Relaxed structures from a DFT study of the reaction PH3(g) → PH2* + H* (dissociative adsorption) at the two atoms of one dimer (bare Si and bare Si) on clean Si0.75Ge0.25(001)-2×1

They can include metastable forms and reference structures, such as a clean host or a free molecule. Learned potentials proposed many of the starting structures, and made any amorphous part.

A slab (Ge27H35PSi85), relaxed in r2SCAN+rVV10 with the first 64 atoms held:
148
Lattice="15.5313 0 0 0 15.5313 0 0 0 25" pbc="T T F"
H 1.941 0.808 6.032
H 5.824 0.808 6.032
H 9.707 0.808 6.032
H 13.59 0.77 6
H 1.941 3.074 6.032
H 5.824 3.074 6.032
H 9.707 3.074 6.032
H 13.59 3.112 6
H 1.941 4.691 6.032
H 5.824 4.691 6.032
H 9.707 4.653 6
H 13.59 4.653 6
H 1.941 6.957 6.032
H 5.824 6.957 6.032
H 9.707 6.995 6
H 13.59 6.995 6
H 1.941 8.536 6
H 5.824 8.574 6.032
H 9.707 8.574 6.032
H 13.59 8.574 6.032
H 5.824 10.84 6.032
H 9.707 10.84 6.032
H 13.59 10.84 6.032
H 1.941 10.878 6
H 1.941 12.457 6.032
H 5.824 12.457 6.032
H 9.707 12.457 6.032
H 13.59 12.457 6.032
H 1.941 14.723 6.032
H 5.824 14.723 6.032
H 9.707 14.723 6.032
H 13.59 14.723 6.032
Si 1.941 1.941 7
Si 5.824 1.941 7
Si 9.707 1.941 7
Ge 13.59 1.941 7
Si 1.941 5.824 7
Si 5.824 5.824 7
Ge 9.707 5.824 7
Ge 13.59 5.824 7
Ge 1.941 9.707 7
Si 5.824 9.707 7
Si 9.707 9.707 7
Si 13.59 9.707 7
Si 1.941 13.59 7
Si 5.824 13.59 7
Si 9.707 13.59 7
Si 13.59 13.59 7
Si 0 1.941 8.373
Ge 3.883 1.941 8.373
Si 7.766 1.941 8.373
Si 11.649 1.941 8.373
Ge 0 5.824 8.373
Si 3.883 5.824 8.373
Si 7.766 5.824 8.373
Si 11.649 5.824 8.373
Si 0 9.707 8.373
Si 3.883 9.707 8.373
Si 7.766 9.707 8.373
Si 11.649 9.707 8.373
Ge 0 13.59 8.373
Ge 3.883 13.59 8.373
Si 7.766 13.59 8.373
Si 11.649 13.59 8.373
Si 7.749 -0.001 9.731
Si 15.516 0.025 9.748
Si 3.885 3.906 9.744
Si 7.683 3.886 9.707
Si 11.677 3.882 9.709
Si 15.478 3.855 9.745
Si 0.024 7.793 9.737
Si 3.936 7.769 9.723
Si 3.88 11.626 9.737
Si 7.733 11.647 9.712
Si 11.648 11.648 9.712
Si 15.501 11.623 9.737
Ge 11.701 0 9.766
Ge 7.747 7.766 9.766
Ge 11.693 7.766 9.755
Ge 3.949 15.528 9.813
Si 1.933 0.009 11.04
Si 9.693 0 11.035
Si 1.908 3.877 11.008
Ge 9.671 3.885 11.003
Si 1.986 7.773 11.006
Si 1.919 11.648 11.014
Si 9.685 11.644 10.989
Si 9.73 7.77 11.075
Si 13.644 0.003 11.213
Si 13.562 3.847 11.167
Si 5.79 3.889 11.16
Si 5.814 7.765 11.193
Ge 13.665 7.791 11.229
Ge 13.566 11.645 11.196
Ge 5.807 11.669 11.196
Si 5.899 15.514 11.23
Si 1.935 1.947 12.344
Si 1.933 5.822 12.322
Si 1.944 9.71 12.342
Si 1.946 13.596 12.34
Si 9.688 13.575 12.314
Si 9.697 1.924 12.355
Si 9.723 5.834 12.368
Si 9.726 9.73 12.35
Si 13.545 1.935 12.586
Ge 5.809 1.957 12.619
Ge 5.809 5.821 12.623
Ge 13.604 5.775 12.644
Si 5.851 13.609 12.649
Si 13.636 13.609 12.605
Ge 5.842 9.682 12.665
Si 13.601 9.725 12.675
Si 11.512 1.852 13.823
Si 3.737 1.851 13.885
Ge 0.054 2.035 13.895
Si 0.148 5.712 13.89
Si 3.732 5.923 13.878
Si 11.517 5.899 13.861
Si 3.749 9.564 13.893
Si 11.554 9.594 13.895
Si 0.123 9.825 13.887
Si 7.933 9.831 13.913
Si 0.117 13.47 13.872
Si 7.904 13.473 13.879
Si 3.785 13.727 13.853
Ge 11.57 13.683 13.871
Ge 7.88 2.071 13.973
Ge 7.897 5.727 13.969
Si 2.872 3.887 14.623
Si 0.995 7.772 14.609
Si 8.818 7.801 14.634
Si 10.65 11.619 14.636
Si 0.986 15.501 14.63
Si 8.787 15.516 14.601
Ge 2.907 11.656 14.673
Si 10.852 3.87 14.873
Si 11.008 0.038 15.303
Si 3.209 7.746 15.32
Si 11.046 7.746 15.305
Si 8.426 11.664 15.349
Si 0.653 3.905 15.365
Si 0.603 11.654 15.351
Ge 3.278 0.004 15.453
Ge 8.45 3.89 15.627
H 13.504 3.864 16.611
P 12.097 3.844 16.788
H 11.916 2.728 17.626
H 11.892 4.922 17.669

A slab (Ge27H35PSi85), relaxed in r2SCAN+rVV10 with the first 64 atoms held:
148
Lattice="15.5313 0 0 0 15.5313 0 0 0 25" pbc="T T F"
H 1.941 0.808 6.032
H 5.824 0.808 6.032
H 9.707 0.808 6.032
H 13.59 0.77 6
H 1.941 3.074 6.032
H 5.824 3.074 6.032
H 9.707 3.074 6.032
H 13.59 3.112 6
H 1.941 4.691 6.032
H 5.824 4.691 6.032
H 9.707 4.653 6
H 13.59 4.653 6
H 1.941 6.957 6.032
H 5.824 6.957 6.032
H 9.707 6.995 6
H 13.59 6.995 6
H 1.941 8.536 6
H 5.824 8.574 6.032
H 9.707 8.574 6.032
H 13.59 8.574 6.032
H 5.824 10.84 6.032
H 9.707 10.84 6.032
H 13.59 10.84 6.032
H 1.941 10.878 6
H 1.941 12.457 6.032
H 5.824 12.457 6.032
H 9.707 12.457 6.032
H 13.59 12.457 6.032
H 1.941 14.723 6.032
H 5.824 14.723 6.032
H 9.707 14.723 6.032
H 13.59 14.723 6.032
Si 1.941 1.941 7
Si 5.824 1.941 7
Si 9.707 1.941 7
Ge 13.59 1.941 7
Si 1.941 5.824 7
Si 5.824 5.824 7
Ge 9.707 5.824 7
Ge 13.59 5.824 7
Ge 1.941 9.707 7
Si 5.824 9.707 7
Si 9.707 9.707 7
Si 13.59 9.707 7
Si 1.941 13.59 7
Si 5.824 13.59 7
Si 9.707 13.59 7
Si 13.59 13.59 7
Si 0 1.941 8.373
Ge 3.883 1.941 8.373
Si 7.766 1.941 8.373
Si 11.649 1.941 8.373
Ge 0 5.824 8.373
Si 3.883 5.824 8.373
Si 7.766 5.824 8.373
Si 11.649 5.824 8.373
Si 0 9.707 8.373
Si 3.883 9.707 8.373
Si 7.766 9.707 8.373
Si 11.649 9.707 8.373
Ge 0 13.59 8.373
Ge 3.883 13.59 8.373
Si 7.766 13.59 8.373
Si 11.649 13.59 8.373
Si 7.752 0.002 9.74
Si 15.513 0.026 9.75
Si 3.881 3.906 9.746
Si 7.692 3.885 9.708
Si 11.693 3.88 9.709
Si 0.009 7.792 9.731
Si 3.92 7.769 9.716
Si 3.883 11.626 9.739
Si 7.741 11.648 9.709
Si 11.663 11.649 9.711
Si 15.516 11.625 9.74
Ge 11.702 0 9.767
Si 15.49 3.854 9.752
Ge 7.735 7.762 9.763
Ge 11.681 7.765 9.754
Ge 3.943 15.528 9.81
Si 1.929 0.009 11.038
Si 9.702 0.001 11.047
Si 1.915 3.876 11.032
Ge 9.69 3.875 10.998
Si 1.968 7.773 10.994
Si 1.93 11.648 11.03
Si 9.699 11.649 10.98
Si 9.717 7.763 11.077
Si 13.638 0.01 11.221
Si 5.792 3.887 11.152
Si 13.572 3.852 11.177
Si 5.792 7.767 11.18
Ge 13.645 7.791 11.226
Ge 13.581 11.647 11.2
Ge 5.816 11.673 11.189
Si 5.89 15.512 11.228
Si 1.865 5.835 12.314
Si 1.88 9.7 12.331
Si 9.67 9.733 12.335
Si 1.939 13.603 12.344
Si 9.681 13.571 12.32
Si 1.929 1.935 12.355
Si 9.686 1.93 12.38
Si 9.67 5.818 12.373
Si 13.541 1.942 12.601
Ge 5.775 1.955 12.613
Ge 5.824 5.821 12.605
Ge 5.867 9.682 12.65
Si 5.832 13.609 12.65
Si 13.632 13.613 12.61
Ge 13.652 5.784 12.653
Si 13.645 9.722 12.673
Si 3.721 5.832 13.797
Si 3.742 9.663 13.814
Si 11.562 9.708 13.841
Si 3.721 1.832 13.903
Si 11.525 1.853 13.882
Ge 0.048 2.029 13.912
Si 11.555 5.801 13.881
Si 0.177 5.876 13.94
Si 0.149 9.668 13.922
Si 7.947 9.741 13.926
Si 0.112 13.486 13.876
Si 7.883 13.474 13.871
Si 3.771 13.741 13.866
Ge 11.563 13.699 13.885
Ge 7.835 2.057 13.972
Ge 7.897 5.804 13.975
Si 2.808 3.852 14.609
Si 10.518 7.765 14.623
Si 10.568 11.67 14.631
Si 8.76 15.513 14.611
Si 10.584 3.84 14.675
Ge 2.836 11.694 14.663
Si 0.983 15.506 14.657
Si 2.833 7.75 14.863
Si 10.98 0.032 15.328
Si 0.618 3.953 15.29
Si 8.331 7.822 15.289
Si 0.559 11.61 15.272
Si 8.356 11.64 15.316
Si 0.504 7.776 15.362
Ge 3.282 0 15.479
Ge 8.338 3.911 15.594
H 5.428 7.746 16.7
P 4.019 7.736 16.83
H 3.805 6.635 17.681
H 3.792 8.819 17.7

A slab (Ge27H35PSi85), relaxed in r2SCAN+rVV10 with the first 64 atoms held:
148
Lattice="15.5313 0 0 0 15.5313 0 0 0 25" pbc="T T F"
H 1.941 0.808 6.032
H 5.824 0.808 6.032
H 9.707 0.808 6.032
H 13.59 0.77 6
H 1.941 3.074 6.032
H 5.824 3.074 6.032
H 9.707 3.074 6.032
H 13.59 3.112 6
H 1.941 4.691 6.032
H 5.824 4.691 6.032
H 9.707 4.653 6
H 13.59 4.653 6
H 1.941 6.957 6.032
H 5.824 6.957 6.032
H 9.707 6.995 6
H 13.59 6.995 6
H 1.941 8.536 6
H 5.824 8.574 6.032
H 9.707 8.574 6.032
H 13.59 8.574 6.032
H 5.824 10.84 6.032
H 9.707 10.84 6.032
H 13.59 10.84 6.032
H 1.941 10.878 6
H 1.941 12.457 6.032
H 5.824 12.457 6.032
H 9.707 12.457 6.032
H 13.59 12.457 6.032
H 1.941 14.723 6.032
H 5.824 14.723 6.032
H 9.707 14.723 6.032
H 13.59 14.723 6.032
Si 1.941 1.941 7
Si 5.824 1.941 7
Si 9.707 1.941 7
Ge 13.59 1.941 7
Si 1.941 5.824 7
Si 5.824 5.824 7
Ge 9.707 5.824 7
Ge 13.59 5.824 7
Ge 1.941 9.707 7
Si 5.824 9.707 7
Si 9.707 9.707 7
Si 13.59 9.707 7
Si 1.941 13.59 7
Si 5.824 13.59 7
Si 9.707 13.59 7
Si 13.59 13.59 7
Si 0 1.941 8.373
Ge 3.883 1.941 8.373
Si 7.766 1.941 8.373
Si 11.649 1.941 8.373
Ge 0 5.824 8.373
Si 3.883 5.824 8.373
Si 7.766 5.824 8.373
Si 11.649 5.824 8.373
Si 0 9.707 8.373
Si 3.883 9.707 8.373
Si 7.766 9.707 8.373
Si 11.649 9.707 8.373
Ge 0 13.59 8.373
Ge 3.883 13.59 8.373
Si 7.766 13.59 8.373
Si 11.649 13.59 8.373
Si 7.75 0.002 9.734
Si 15.515 0.026 9.747
Si 3.881 3.905 9.743
Si 7.677 3.887 9.709
Si 11.678 3.882 9.712
Si 15.483 3.856 9.749
Si 0.027 7.793 9.734
Si 3.937 7.77 9.718
Si 3.881 11.628 9.737
Si 7.728 11.646 9.712
Si 11.65 11.647 9.71
Si 15.507 11.623 9.739
Ge 11.705 0 9.765
Ge 7.748 7.761 9.77
Ge 11.698 7.765 9.75
Ge 3.944 15.528 9.813
Si 1.927 0.009 11.042
Si 1.913 3.878 11.019
Ge 9.666 3.879 11.002
Si 1.989 7.776 11
Si 1.926 11.649 11.019
Si 9.683 11.639 10.981
Si 9.7 15.529 11.035
Si 9.742 7.758 11.074
Si 13.645 0.008 11.215
Si 13.562 3.848 11.168
Si 5.782 3.893 11.162
Si 5.81 7.77 11.19
Ge 13.666 7.792 11.223
Ge 13.568 11.649 11.194
Ge 5.804 11.667 11.199
Si 5.894 15.511 11.228
Si 1.929 1.943 12.35
Si 1.936 5.828 12.314
Si 1.946 9.712 12.331
Si 9.721 9.722 12.342
Si 1.939 13.598 12.343
Si 9.683 13.569 12.309
Si 9.688 1.925 12.369
Si 9.719 5.82 12.387
Si 13.549 1.94 12.591
Ge 5.781 1.956 12.613
Ge 5.773 5.829 12.62
Ge 13.613 5.778 12.639
Si 5.838 13.609 12.65
Si 13.636 13.613 12.604
Ge 5.819 9.68 12.669
Si 13.603 9.725 12.665
Si 0.142 9.807 13.84
Si 3.722 1.851 13.894
Si 11.531 1.858 13.858
Ge 0.052 2.04 13.908
Si 0.172 5.735 13.852
Si 11.552 5.912 13.903
Si 3.709 5.952 13.894
Si 3.729 9.538 13.907
Si 11.552 9.6 13.877
Si 7.923 9.83 13.902
Si 0.112 13.473 13.877
Si 7.896 13.471 13.869
Si 3.772 13.725 13.858
Ge 11.564 13.694 13.864
Ge 7.845 2.061 13.971
Ge 7.863 5.743 13.967
Si 2.861 3.902 14.597
Si 10.648 11.628 14.62
Si 0.982 15.504 14.645
Si 8.77 15.516 14.611
Si 10.687 3.887 14.658
Si 8.804 7.805 14.655
Ge 2.902 11.641 14.655
Si 0.869 7.775 14.834
Si 10.993 0.034 15.32
Si 0.655 3.931 15.336
Si 11.046 7.769 15.323
Si 0.601 11.632 15.318
Si 8.427 11.662 15.342
Si 3.223 7.748 15.408
Ge 3.276 0.002 15.461
Ge 8.421 3.895 15.601
H 13.893 7.762 16.752
P 15.303 7.774 16.846
H 0.028 6.684 17.698
H 0.009 8.882 17.68
